Relaxed point defects in Cu3Ga (Pmmn)

Each is one defect in a periodic cell, named by the atoms that it adds and removes. Nearby atoms may have rearranged, and its site needn't be the most stable one. Unless it was free, the lattice is the bulk crystal's, which may come from another functional.

One Cu vacancy (Cu47Ga16), relaxed in r2SCAN:
63
Lattice="8.3846 -5.191 0 8.3846 5.191 0 0 5.191 8.9172" pbc="T T T"
Cu 9.433 1.298 0.745
Ga 9.433 -1.356 0.765
Ga 5.24 -1.298 0.767
Ga 13.625 -1.298 0.767
Cu 5.231 1.298 0.758
Cu 13.635 1.298 0.758
Ga 9.433 3.952 0.765
Cu 7.351 -2.601 1.479
Cu 3.13 0.006 1.479
Cu 7.34 -0.005 1.48
Cu 11.525 -0.005 1.48
Cu 3.13 2.59 1.479
Cu 7.34 2.6 1.48
Cu 11.525 2.6 1.48
Cu 7.351 5.196 1.479
Cu 9.433 -2.607 2.959
Cu 5.245 -0.001 2.978
Cu 9.433 0.003 2.966
Cu 13.621 -0.001 2.978
Cu 5.245 2.596 2.978
Cu 9.433 2.592 2.966
Cu 13.621 2.596 2.978
Cu 9.433 5.202 2.959
Cu 7.345 -1.3 3.698
Ga 3.136 1.298 3.676
Ga 7.332 1.298 3.69
Ga 11.534 1.298 3.69
Cu 3.136 3.891 3.698
Cu 7.345 3.896 3.698
Cu 11.52 3.896 3.698
Ga 7.344 6.489 3.676
Ga 9.433 -1.296 5.226
Cu 5.233 1.298 5.214
Cu 9.433 1.298 5.218
Cu 13.632 1.298 5.214
Ga 5.24 3.893 5.225
Ga 9.433 3.891 5.226
Ga 13.625 3.893 5.225
Cu 9.433 6.489 5.206
Cu 7.333 0.001 5.947
Cu 3.135 2.602 5.938
Cu 7.333 2.594 5.947
Cu 11.533 2.594 5.947
Cu 3.148 5.192 5.947
Cu 7.346 5.185 5.938
Cu 11.52 5.185 5.938
Cu 7.346 7.793 5.938
Cu 9.433 0.016 7.444
Cu 5.228 2.596 7.435
Cu 9.433 2.579 7.444
Cu 13.637 2.596 7.435
Cu 5.253 5.191 7.435
Cu 9.433 5.19 7.437
Cu 13.613 5.191 7.435
Cu 9.433 7.787 7.437
Ga 7.337 6.489 8.148
Ga 11.528 6.489 8.148
Ga 7.359 1.298 8.181
Cu 3.126 3.911 8.172
Cu 7.355 3.876 8.172
Cu 11.511 3.876 8.172
Ga 3.121 6.489 8.181
Cu 7.355 9.102 8.172

One Ga vacancy (Cu48Ga15), relaxed in r2SCAN:
63
Lattice="8.3846 -5.191 0 8.3846 5.191 0 0 5.191 8.9172" pbc="T T T"
Cu 9.433 -3.852 0.753
Ga 5.238 -1.298 0.77
Ga 13.627 -1.298 0.77
Cu 5.24 1.298 0.756
Cu 9.433 1.256 0.753
Cu 13.625 1.298 0.756
Ga 9.433 3.893 0.763
Cu 7.365 -2.574 1.473
Cu 3.138 0.006 1.482
Cu 7.365 -0.022 1.473
Cu 11.5 -0.022 1.473
Cu 3.116 2.617 1.473
Cu 7.343 2.589 1.482
Cu 11.523 2.589 1.482
Cu 7.343 5.197 1.482
Cu 9.433 -2.57 2.933
Cu 9.433 -0.026 2.933
Cu 5.236 0.006 2.979
Cu 13.63 0.006 2.979
Cu 5.245 2.59 2.979
Cu 9.433 2.583 2.969
Cu 13.62 2.59 2.979
Cu 9.433 5.204 2.969
Cu 7.348 -1.298 3.682
Ga 3.138 1.308 3.685
Ga 7.343 1.288 3.685
Ga 11.523 1.288 3.685
Cu 3.133 3.893 3.682
Cu 7.338 3.893 3.704
Cu 11.528 3.893 3.704
Ga 7.343 6.499 3.685
Ga 9.433 -1.298 5.22
Cu 5.24 1.298 5.217
Cu 9.433 1.298 5.217
Cu 13.625 1.298 5.217
Ga 5.237 3.893 5.233
Ga 9.433 3.893 5.226
Ga 13.628 3.893 5.233
Cu 9.433 6.489 5.217
Cu 7.346 0.001 5.94
Cu 3.135 2.595 5.94
Cu 7.337 2.6 5.946
Cu 11.528 2.6 5.946
Cu 3.135 5.192 5.94
Cu 7.337 5.187 5.946
Cu 11.528 5.187 5.946
Cu 7.346 7.786 5.94
Cu 9.433 0.009 7.434
Cu 5.22 2.586 7.439
Cu 13.645 2.586 7.439
Cu 5.22 5.2 7.439
Cu 13.645 5.2 7.439
Cu 9.433 7.777 7.434
Cu 9.433 2.619 7.466
Cu 9.433 5.167 7.466
Ga 7.354 1.326 8.162
Cu 3.132 3.893 8.166
Cu 7.341 3.893 8.174
Cu 11.525 3.893 8.174
Ga 3.127 6.517 8.162
Ga 7.354 6.461 8.162
Ga 11.512 6.461 8.162
Cu 7.349 9.084 8.166
